Relaxed surfaces of TlPaO3 (Pm-3m)

Miller indices refer to the conventional cell with roughly a = 4.4 Å. A slab's termination, or an adsorbate's site, needn't be the most stable one. Unless it was free, the lattice is the bulk crystal's, which may come from another functional.

A (100) slab (12 O, 4 Pa and 4 Tl atoms), relaxed in r2SCAN:
20
Lattice="4.3777 0 0 0 8.7553 0 0 0 24.2553" pbc="T T F"
Tl 0 8.124 7.535
O 2.189 6.816 7.91
O 0 2.189 9.899
O 2.189 4.282 9.939
Pa 2.189 6.566 9.88
O 0 6.817 9.881
O 2.189 0.164 9.981
Pa 2.189 2.228 10.026
Tl 0 8.736 12.023
O 2.189 6.62 12.066
O 2.189 2.242 12.189
Tl 0 4.359 12.233
Pa 2.189 6.605 14.229
O 2.189 4.542 14.274
O 2.189 8.66 14.316
Pa 2.189 2.188 14.375
O 0 2.439 14.375
O 0 6.567 14.356
O 2.189 2.438 16.346
Tl 0 3.747 16.72

A (100) slab with CO added as an adsorbate (1 C, 25 O, 8 Pa and 8 Tl atoms), relaxed in r2SCAN with the first 24 atoms held:
42
Lattice="8.7553 0 0 0 8.7553 0 0 0 24.2553" pbc="T T F"
Tl 0 8.124 6.285
Tl 4.378 8.124 6.285
O 2.189 6.816 6.66
O 6.567 6.816 6.66
O 0 2.189 8.649
O 4.378 2.189 8.649
Pa 2.189 6.566 8.63
Pa 6.567 6.566 8.63
O 0 6.817 8.631
O 4.378 6.817 8.631
O 2.189 0.164 8.731
O 6.567 0.164 8.731
O 2.189 4.282 8.689
O 6.567 4.282 8.689
Pa 2.189 2.228 8.776
Pa 6.567 2.228 8.776
O 2.189 6.62 10.816
O 6.567 6.62 10.816
Tl 0 8.736 10.773
Tl 4.378 8.736 10.773
O 2.189 2.242 10.939
O 6.567 2.242 10.939
Tl 0 4.359 10.983
Tl 4.378 4.359 10.983
O 6.566 4.545 13.022
Pa 2.189 6.604 12.992
Pa 6.566 6.607 12.981
Pa 2.189 2.192 13.126
Pa 6.567 2.191 13.128
O 4.38 2.44 13.133
O 8.752 2.442 13.132
O 2.189 4.529 13.063
O 0.001 6.573 13.128
O 4.376 6.573 13.127
O 2.188 8.672 13.08
O 6.567 8.66 13.071
O 2.188 2.389 15.109
O 6.566 2.434 15.101
Tl 0.013 3.72 15.489
Tl 4.364 3.721 15.487
C 2.168 7.438 15.75
O 2.154 8.006 16.719

A (100) slab with CO added as an adsorbate (1 C, 25 O, 8 Pa and 8 Tl atoms), relaxed in r2SCAN with the first 24 atoms held:
42
Lattice="8.7553 0 0 0 8.7553 0 0 0 24.2553" pbc="T T F"
Tl 0 8.124 6.285
Tl 4.378 8.124 6.285
O 2.189 6.816 6.66
O 6.567 6.816 6.66
O 0 2.189 8.649
O 4.378 2.189 8.649
Pa 2.189 6.566 8.63
Pa 6.567 6.566 8.63
O 0 6.817 8.631
O 4.378 6.817 8.631
O 2.189 0.164 8.731
O 6.567 0.164 8.731
O 2.189 4.282 8.689
O 6.567 4.282 8.689
Pa 2.189 2.228 8.776
Pa 6.567 2.228 8.776
O 2.189 6.62 10.816
O 6.567 6.62 10.816
Tl 0 8.736 10.773
Tl 4.378 8.736 10.773
O 2.189 2.242 10.939
O 6.567 2.242 10.939
Tl 0 4.359 10.983
Tl 4.378 4.359 10.983
O 6.567 4.543 13.026
Pa 2.188 6.61 12.988
Pa 6.566 6.607 12.978
O 2.189 8.672 13.02
Pa 2.188 2.188 13.12
Pa 6.567 2.19 13.126
O 4.38 2.439 13.135
O 8.753 2.437 13.131
O 2.188 4.539 13.069
O 0.001 6.575 13.106
O 4.376 6.574 13.106
O 6.566 8.661 13.071
O 2.186 2.337 15.107
O 6.569 2.422 15.103
Tl 0.012 3.683 15.51
Tl 4.364 3.683 15.507
O 2.155 7.456 15.809
C 2.12 8.18 16.677

A (100) slab (24 O, 8 Pa and 8 Tl atoms), relaxed in HSE06+D4 with the first 24 atoms held:
40
Lattice="8.7553 0 0 0 8.7553 0 0 0 24.2553" pbc="T T F"
Tl 0 8.124 6.285
Tl 4.378 8.124 6.285
O 2.189 6.816 6.66
O 6.567 6.816 6.66
O 0 2.189 8.649
O 4.378 2.189 8.649
Pa 2.189 6.566 8.63
Pa 6.567 6.566 8.63
O 0 6.817 8.631
O 4.378 6.817 8.631
O 2.189 0.164 8.731
O 6.567 0.164 8.731
O 2.189 4.282 8.689
O 6.567 4.282 8.689
Pa 2.189 2.228 8.776
Pa 6.567 2.228 8.776
O 2.189 6.62 10.816
O 6.567 6.62 10.816
Tl 0 8.736 10.773
Tl 4.378 8.736 10.773
O 2.189 2.242 10.939
O 6.567 2.242 10.939
Tl 0 4.359 10.983
Tl 4.378 4.359 10.983
O 2.189 4.561 13.023
O 6.567 4.561 13.023
Pa 2.189 6.61 12.956
Pa 6.567 6.61 12.956
O 2.189 8.652 13.04
O 6.567 8.652 13.04
Pa 2.189 2.181 13.097
Pa 6.567 2.181 13.097
O 0 2.417 13.071
O 4.378 2.417 13.071
O 0 6.569 13.115
O 4.378 6.569 13.115
O 2.189 2.414 15.051
O 6.567 2.414 15.051
Tl 0 3.757 15.52
Tl 4.378 3.757 15.52

A (100) slab with CO added as an adsorbate (1 C, 25 O, 8 Pa and 8 Tl atoms), relaxed in HSE06+D4 with the first 24 atoms held:
42
Lattice="8.7553 0 0 0 8.7553 0 0 0 24.2553" pbc="T T F"
Tl 0 8.124 6.285
Tl 4.378 8.124 6.285
O 2.189 6.816 6.66
O 6.567 6.816 6.66
O 0 2.189 8.649
O 4.378 2.189 8.649
Pa 2.189 6.566 8.63
Pa 6.567 6.566 8.63
O 0 6.817 8.631
O 4.378 6.817 8.631
O 2.189 0.164 8.731
O 6.567 0.164 8.731
O 2.189 4.282 8.689
O 6.567 4.282 8.689
Pa 2.189 2.228 8.776
Pa 6.567 2.228 8.776
O 2.189 6.62 10.816
O 6.567 6.62 10.816
Tl 0 8.736 10.773
Tl 4.378 8.736 10.773
O 2.189 2.242 10.939
O 6.567 2.242 10.939
Tl 0 4.359 10.983
Tl 4.378 4.359 10.983
O 6.566 4.567 13.024
Pa 2.189 6.606 12.967
Pa 6.566 6.611 12.958
O 2.188 8.664 13.045
O 6.566 8.651 13.043
Pa 2.189 2.183 13.096
Pa 6.566 2.182 13.099
O 4.381 2.417 13.073
O 8.752 2.417 13.073
O 2.189 4.548 13.056
O 0.003 6.575 13.135
O 4.375 6.575 13.135
O 2.188 2.369 15.059
O 6.567 2.414 15.053
Tl 0.014 3.745 15.528
Tl 4.364 3.746 15.526
C 2.152 7.496 15.723
O 2.125 8.101 16.663

A (100) slab (12 O, 4 Pa and 4 Tl atoms), relaxed in r2SCAN with the first 10 atoms held:
20
Lattice="4.3777 0 0 0 4.3777 0 0 0 30.8218" pbc="T T F"
Tl 0 0 12.128
O 2.189 2.189 12.128
O 2.189 0 14.316
O 0 2.189 14.316
Pa 2.189 2.189 14.316
Tl 0 0 16.505
O 2.189 2.189 16.505
O 2.189 0 18.694
O 0 2.189 18.694
Pa 2.189 2.189 18.694
Tl 0 0 7.688
O 2.189 2.189 7.861
O 2.189 0 9.945
O 0 2.189 9.945
Pa 2.189 2.189 9.866
Tl 0 0 20.826
O 2.189 2.189 20.963
Pa 2.189 2.189 23.05
O 2.189 0 23.181
O 0 2.189 23.181
